Relaxed structures from a DFT study of star-C4 adsorbed on Al/Rh-terminated RhAl(110)

They can include metastable forms and reference structures, such as a clean host or a free molecule. Learned potentials proposed many of the starting structures, and made any amorphous part.

A slab (Al32C4Rh32), relaxed in rev-vdW-DF2 with the first 32 atoms held:
68
Lattice="10.3569 0 0 -3.4523 9.7646 0 0 0 20" pbc="T T F"
Rh 0.863 1.221 6
Al 3.452 1.221 6
Rh 6.042 1.221 6
Al 8.631 1.221 6
Al 0 3.662 6
Rh 2.589 3.662 6
Al 5.178 3.662 6
Rh 7.768 3.662 6
Rh -0.863 6.103 6
Al 1.726 6.103 6
Rh 4.315 6.103 6
Al 6.905 6.103 6
Al -1.726 8.544 6
Rh 0.863 8.544 6
Al 3.452 8.544 6
Rh 6.042 8.544 6
Al 0 0 8.114
Rh 2.589 0 8.114
Al 5.178 0 8.114
Rh 7.768 0 8.114
Rh -0.863 2.441 8.114
Al 1.726 2.441 8.114
Rh 4.315 2.441 8.114
Al 6.905 2.441 8.114
Al -1.726 4.882 8.114
Rh 0.863 4.882 8.114
Al 3.452 4.882 8.114
Rh 6.042 4.882 8.114
Rh -2.589 7.324 8.114
Al 0 7.324 8.114
Rh 2.589 7.324 8.114
Al 5.179 7.324 8.114
Rh 0.856 1.222 10.198
Rh 6.039 1.236 10.205
Al 0.033 3.634 10.236
Rh 7.743 3.63 10.16
Rh 2.566 3.69 10.233
Rh -0.829 6.13 10.175
Al 1.736 6.113 10.24
Rh 4.315 6.094 10.201
Al 6.871 6.119 10.234
Rh 0.853 8.547 10.191
Rh 6.057 8.539 10.211
Al 3.437 8.552 10.246
Al 3.453 1.219 10.252
Al 8.628 1.211 10.258
Al 5.176 3.667 10.276
Al -1.731 8.553 10.26
Al -1.702 4.849 12.006
Rh 7.741 0.014 12.248
Rh 2.533 7.317 12.247
Rh -0.829 2.416 12.315
Rh 4.312 2.457 12.265
Rh -0.878 9.744 12.267
Al 5.16 0.006 12.439
Al 1.75 2.385 12.448
Rh 0.858 4.835 12.442
Rh 6.024 5.027 12.383
Rh 7.679 7.255 12.384
Al 5.068 7.388 12.439
Al 3.469 4.895 12.476
Al -0.06 7.352 12.469
Al 6.904 9.745 12.461
Al 6.809 2.429 12.651
C 8.28 3.327 13.66
C 7.548 5.684 13.669
C -0.407 4.955 13.828
C 8.559 4.699 14.062

A slab (Al32C4Rh32), relaxed in rev-vdW-DF2 with the first 32 atoms held:
68
Lattice="10.3569 0 0 -3.4523 9.7646 0 0 0 20" pbc="T T F"
Rh 0.863 1.221 6
Al 3.452 1.221 6
Rh 6.042 1.221 6
Al 8.631 1.221 6
Al 0 3.662 6
Rh 2.589 3.662 6
Al 5.178 3.662 6
Rh 7.768 3.662 6
Rh -0.863 6.103 6
Al 1.726 6.103 6
Rh 4.315 6.103 6
Al 6.905 6.103 6
Al -1.726 8.544 6
Rh 0.863 8.544 6
Al 3.452 8.544 6
Rh 6.042 8.544 6
Al 0 0 8.114
Rh 2.589 0 8.114
Al 5.178 0 8.114
Rh 7.768 0 8.114
Rh -0.863 2.441 8.114
Al 1.726 2.441 8.114
Rh 4.315 2.441 8.114
Al 6.905 2.441 8.114
Al -1.726 4.882 8.114
Rh 0.863 4.882 8.114
Al 3.452 4.882 8.114
Rh 6.042 4.882 8.114
Rh -2.589 7.324 8.114
Al 0 7.324 8.114
Rh 2.589 7.324 8.114
Al 5.179 7.324 8.114
Rh 0.841 1.225 10.205
Al 3.453 1.236 10.243
Rh 6.065 1.204 10.184
Al -0.047 3.608 10.162
Rh 2.606 3.65 10.174
Al 5.165 3.656 10.243
Rh 7.78 3.654 10.219
Rh -0.852 6.096 10.22
Rh 4.304 6.122 10.205
Al 6.909 6.112 10.238
Al 1.761 6.167 10.163
Al -1.734 8.536 10.239
Rh 0.875 8.536 10.218
Rh 6.025 8.556 10.194
Al 8.63 1.215 10.263
Al 3.456 8.547 10.264
Rh 0.99 4.792 12.019
Rh 2.594 0.009 12.222
Rh 6.034 4.875 12.222
Rh 4.45 2.345 12.253
Rh 7.68 7.385 12.256
Rh 4.324 9.759 12.275
Rh -0.738 2.546 12.377
Al 6.989 2.454 12.441
Rh 2.532 7.171 12.376
Al 1.741 9.679 12.444
Al 0.003 0.072 12.464
Al 5.111 7.296 12.464
Al 8.48 5.024 12.632
Al -0.186 7.419 12.637
Al 1.836 2.32 12.739
Al 3.603 4.82 12.738
C -0.356 4.25 13.627
C 1.052 6.242 13.628
C 2.104 4.004 13.78
C 0.933 4.832 14.062

A slab (Al32C4Rh32), relaxed in rev-vdW-DF2 with the first 32 atoms held:
68
Lattice="10.3569 0 0 -3.4523 9.7646 0 0 0 20" pbc="T T F"
Rh 0.863 1.221 6
Al 3.452 1.221 6
Rh 6.042 1.221 6
Al 8.631 1.221 6
Al 0 3.662 6
Rh 2.589 3.662 6
Al 5.178 3.662 6
Rh 7.768 3.662 6
Rh -0.863 6.103 6
Al 1.726 6.103 6
Rh 4.315 6.103 6
Al 6.905 6.103 6
Al -1.726 8.544 6
Rh 0.863 8.544 6
Al 3.452 8.544 6
Rh 6.042 8.544 6
Al 0 0 8.114
Rh 2.589 0 8.114
Al 5.178 0 8.114
Rh 7.768 0 8.114
Rh -0.863 2.441 8.114
Al 1.726 2.441 8.114
Rh 4.315 2.441 8.114
Al 6.905 2.441 8.114
Al -1.726 4.882 8.114
Rh 0.863 4.882 8.114
Al 3.452 4.882 8.114
Rh 6.042 4.882 8.114
Rh -2.589 7.324 8.114
Al 0 7.324 8.114
Rh 2.589 7.324 8.114
Al 5.179 7.324 8.114
Rh 6.037 1.219 10.204
Al 8.598 1.244 10.233
Rh 0.886 1.263 10.156
Rh 2.57 3.663 10.205
Al 5.152 3.68 10.246
Rh 7.768 3.666 10.204
Rh -0.872 6.101 10.204
Rh 4.308 6.121 10.205
Al -1.687 8.517 10.224
Rh 6.009 8.508 10.156
Rh 0.862 8.553 10.204
Al 3.451 1.23 10.253
Al -0.004 3.661 10.272
Al 1.73 6.1 10.265
Al 6.895 6.101 10.253
Al 3.452 8.548 10.272
Al -3.416 9.739 11.972
Rh 4.249 2.463 12.251
Rh 0.84 4.848 12.278
Rh 5.998 4.938 12.251
Rh -2.547 7.327 12.315
Rh 2.614 7.356 12.278
Rh -0.853 9.724 12.315
Al 5.161 0.016 12.447
Rh 7.734 0.151 12.381
Rh 9.34 2.422 12.382
Al 6.771 2.535 12.431
Al 3.426 4.901 12.438
Al 8.61 4.894 12.447
Al 0.026 7.305 12.45
Al 1.656 2.45 12.744
Al 5.147 7.387 12.745
C 9.208 0.812 13.64
C 1.259 0.666 13.673
C 6.696 8.356 13.673
C -3.445 9.76 14.002

A slab (Al32C4Rh32), relaxed in rev-vdW-DF2 with the first 32 atoms held:
68
Lattice="10.3569 0 0 -3.4523 9.7646 0 0 0 20" pbc="T T F"
Rh 0.863 1.221 6
Al 3.452 1.221 6
Rh 6.042 1.221 6
Al 8.631 1.221 6
Al 0 3.662 6
Rh 2.589 3.662 6
Al 5.178 3.662 6
Rh 7.768 3.662 6
Rh -0.863 6.103 6
Al 1.726 6.103 6
Rh 4.315 6.103 6
Al 6.905 6.103 6
Al -1.726 8.544 6
Rh 0.863 8.544 6
Al 3.452 8.544 6
Rh 6.042 8.544 6
Al 0 0 8.114
Rh 2.589 0 8.114
Al 5.178 0 8.114
Rh 7.768 0 8.114
Rh -0.863 2.441 8.114
Al 1.726 2.441 8.114
Rh 4.315 2.441 8.114
Al 6.905 2.441 8.114
Al -1.726 4.882 8.114
Rh 0.863 4.882 8.114
Al 3.452 4.882 8.114
Rh 6.042 4.882 8.114
Rh -2.589 7.324 8.114
Al 0 7.324 8.114
Rh 2.589 7.324 8.114
Al 5.179 7.324 8.114
Rh 0.863 1.211 10.201
Al 3.418 1.236 10.234
Rh 6.076 1.248 10.175
Al 8.641 1.23 10.241
Al -0.016 3.67 10.246
Rh 2.605 3.656 10.211
Rh 7.758 3.664 10.191
Rh -0.865 6.118 10.205
Rh 4.308 6.104 10.198
Rh 0.839 8.512 10.16
Al 3.485 8.517 10.236
Rh 6.018 8.572 10.233
Al 5.173 3.67 10.26
Al 1.723 6.093 10.257
Al 6.905 6.101 10.252
Al -1.728 8.549 10.276
Al 1.751 9.731 12.007
Rh 9.437 2.435 12.247
Rh 0.836 4.896 12.248
Rh 6.026 4.861 12.266
Rh -2.593 7.339 12.265
Rh 2.623 7.297 12.315
Rh 2.571 0.145 12.383
Rh 4.227 2.372 12.384
Al 1.616 2.505 12.439
Al 8.612 4.888 12.439
Al 5.202 7.266 12.447
Rh 4.31 9.716 12.442
Al 0.017 0.013 12.476
Al 6.845 2.47 12.469
Al 3.452 4.862 12.462
Al -0.097 7.312 12.65
C 4.094 0.799 13.669
C 1.373 8.206 13.661
C 6.497 0.067 13.829
C 1.653 9.578 14.063

A slab (Al32C4Rh32), relaxed in rev-vdW-DF2 with the first 32 atoms held:
68
Lattice="10.3569 0 0 -3.4523 9.7646 0 0 0 20" pbc="T T F"
Rh 0.863 1.221 6
Al 3.452 1.221 6
Rh 6.042 1.221 6
Al 8.631 1.221 6
Al 0 3.662 6
Rh 2.589 3.662 6
Al 5.178 3.662 6
Rh 7.768 3.662 6
Rh -0.863 6.103 6
Al 1.726 6.103 6
Rh 4.315 6.103 6
Al 6.905 6.103 6
Al -1.726 8.544 6
Rh 0.863 8.544 6
Al 3.452 8.544 6
Rh 6.042 8.544 6
Al 0 0 8.114
Rh 2.589 0 8.114
Al 5.178 0 8.114
Rh 7.768 0 8.114
Rh -0.863 2.441 8.114
Al 1.726 2.441 8.114
Rh 4.315 2.441 8.114
Al 6.905 2.441 8.114
Al -1.726 4.882 8.114
Rh 0.863 4.882 8.114
Al 3.452 4.882 8.114
Rh 6.042 4.882 8.114
Rh -2.589 7.324 8.114
Al 0 7.324 8.114
Rh 2.589 7.324 8.114
Al 5.179 7.324 8.114
Rh 0.86 1.227 10.198
Al 3.437 1.198 10.199
Rh 6.039 1.231 10.201
Rh 2.584 3.644 10.194
Al 5.182 3.659 10.205
Rh 7.757 3.661 10.202
Rh -0.871 6.11 10.198
Al 1.706 6.117 10.217
Rh 4.331 6.114 10.194
Al 6.921 6.125 10.199
Rh 0.853 8.549 10.198
Rh 6.035 8.545 10.198
Al 8.627 1.223 10.264
Al -0.005 3.65 10.259
Al -1.744 8.557 10.256
Al 3.462 8.553 10.259
Rh 2.577 0.062 12.245
Rh 4.332 2.433 12.238
Rh 6.054 4.869 12.238
Al 3.255 5.022 12.207
Rh 7.705 7.314 12.245
Rh -0.846 2.438 12.276
Rh 0.763 4.956 12.258
Rh 2.486 7.393 12.258
Rh 4.324 9.75 12.276
Al 5.205 0.05 12.413
Al 10.346 0.008 12.435
Al 8.593 4.841 12.413
Al -0.087 7.385 12.44
Al 1.716 2.523 12.716
Al 5.098 7.306 12.716
Al 7.025 2.357 12.864
C 5.544 3.403 13.696
C 3.14 3.511 13.707
C 4.64 5.634 13.707
C 4.377 4.228 14.004
